Relaxed structures from a DFT study of the etch step (*Si)3SiF + Cl(g) → (*Si)2SiClF + *Si• (Cl• breaking the Si-Si back bond) on Si(111), with one F on each top Si atom

They can include metastable forms and reference structures, such as a clean host or a free molecule. Learned potentials proposed many of the starting structures, and made any amorphous part.

A slab (ClF9H9Si54), relaxed in r2SCAN+rVV10 with the first 27 atoms held:
73
Lattice="11.531 0 0 -5.7655 9.9861 0 0 0 25" pbc="T T F"
H 1.922 1.11 6
H 5.765 1.11 6
H 9.609 1.11 6
H 0 4.438 6
H 3.844 4.438 6
H 7.687 4.438 6
H -1.922 7.767 6
H 1.922 7.767 6
H 5.766 7.767 6
Si 1.922 1.11 7.495
Si 5.765 1.11 7.495
Si 9.609 1.11 7.495
Si 0 4.438 7.495
Si 3.844 4.438 7.495
Si 7.687 4.438 7.495
Si -1.922 7.767 7.495
Si 1.922 7.767 7.495
Si 5.766 7.767 7.495
Si 0 0 8.28
Si 3.844 0 8.28
Si 7.687 0 8.28
Si -1.922 3.329 8.28
Si 1.922 3.329 8.28
Si 5.766 3.329 8.28
Si -3.844 6.657 8.28
Si 0 6.657 8.28
Si 3.844 6.657 8.28
Si -1.912 3.325 10.625
Si 5.771 3.325 10.625
Si 1.929 3.43 10.636
Si -3.837 6.65 10.619
Si 0.102 6.599 10.635
Si 3.76 6.601 10.636
Si -5.762 9.984 10.621
Si -1.912 9.984 10.619
Si 1.93 9.979 10.625
Si 0.026 2.236 11.39
Si 3.815 2.235 11.382
Si 7.685 2.22 11.431
Si -1.896 5.567 11.384
Si 5.737 5.565 11.382
Si -0.003 8.845 11.384
Si 3.842 8.846 11.39
Si -3.844 8.877 11.408
Si 1.922 5.548 11.746
Si 0.022 2.227 13.73
Si 3.841 2.228 13.72
Si -1.887 5.544 13.72
Si 5.756 5.545 13.72
Si 0.021 8.848 13.72
Si 3.848 8.853 13.73
Si 7.699 2.212 13.787
Si -3.83 8.869 13.761
Si 1.923 1.117 14.509
Si 5.74 1.094 14.505
Si 9.633 1.096 14.511
Si 7.688 4.468 14.505
Si -1.911 7.761 14.508
Si 5.759 7.762 14.51
Si -0.108 4.372 14.707
Si 3.957 4.373 14.709
Si 1.925 7.894 14.707
Si 1.934 5.541 15.021
F 1.933 1.138 16.11
F 5.698 1.065 16.101
F 9.68 1.068 16.108
F 7.692 4.519 16.101
F -1.883 7.745 16.109
F 5.747 7.743 16.109
F 4.538 4.037 16.17
F -0.68 4.052 16.176
F 1.916 8.549 16.176
Cl 1.93 5.545 17.121

A slab (ClF9H9Si54, net moment 1 μB), relaxed in r2SCAN+rVV10 with the first 27 atoms held:
73
Lattice="11.531 0 0 -5.7655 9.9861 0 0 0 25" pbc="T T F"
H 1.922 1.11 6
H 5.766 1.11 6
H 9.609 1.11 6
H 0 4.438 6
H 3.844 4.438 6
H 7.687 4.438 6
H -1.922 7.767 6
H 1.922 7.767 6
H 5.766 7.767 6
Si 1.922 1.11 7.495
Si 5.766 1.11 7.495
Si 9.609 1.11 7.495
Si 0 4.438 7.495
Si 3.844 4.438 7.495
Si 7.687 4.438 7.495
Si -1.922 7.767 7.495
Si 1.922 7.767 7.495
Si 5.766 7.767 7.495
Si 0 0 8.28
Si 3.844 0 8.28
Si 7.687 0 8.28
Si -1.922 3.329 8.28
Si 1.922 3.329 8.28
Si 5.766 3.329 8.28
Si -3.844 6.658 8.28
Si 0 6.658 8.28
Si 3.844 6.658 8.28
Si 3.842 0.015 10.636
Si 7.695 0.005 10.628
Si 1.925 3.328 10.628
Si 5.77 3.327 10.641
Si 9.609 3.32 10.628
Si -0.001 6.658 10.604
Si 3.846 6.656 10.628
Si 7.674 6.652 10.636
Si -5.761 9.984 10.629
Si 0.005 2.216 11.416
Si 7.69 2.218 11.442
Si -1.915 5.547 11.375
Si 1.921 5.548 11.392
Si -3.839 8.874 11.418
Si 0.004 8.871 11.375
Si 3.849 8.874 11.416
Si 3.846 2.237 11.452
Si 5.751 5.538 11.452
Si -1.867 5.543 13.707
Si 1.941 5.537 13.724
Si 0.032 8.832 13.708
Si 0.007 2.204 13.772
Si 3.84 2.194 13.821
Si 7.678 2.225 13.807
Si 5.786 5.564 13.821
Si -3.818 8.862 13.774
Si 3.86 8.879 13.772
Si 5.779 1.03 14.526
Si 9.609 1.11 14.536
Si 0.041 4.426 14.505
Si 7.763 4.467 14.526
Si -1.881 7.744 14.501
Si 1.953 7.737 14.505
Si 1.917 1.087 14.552
Si 5.783 7.783 14.552
Si 4.353 4.144 15.039
F 5.451 3.51 16.048
F 5.78 0.846 16.116
F 9.631 1.097 16.138
F -0.04 4.457 16.104
F 7.923 4.558 16.116
F -1.863 7.733 16.102
F 1.886 7.792 16.105
F 1.896 1.082 16.154
F 5.776 7.804 16.154
Cl 3.068 4.884 16.475
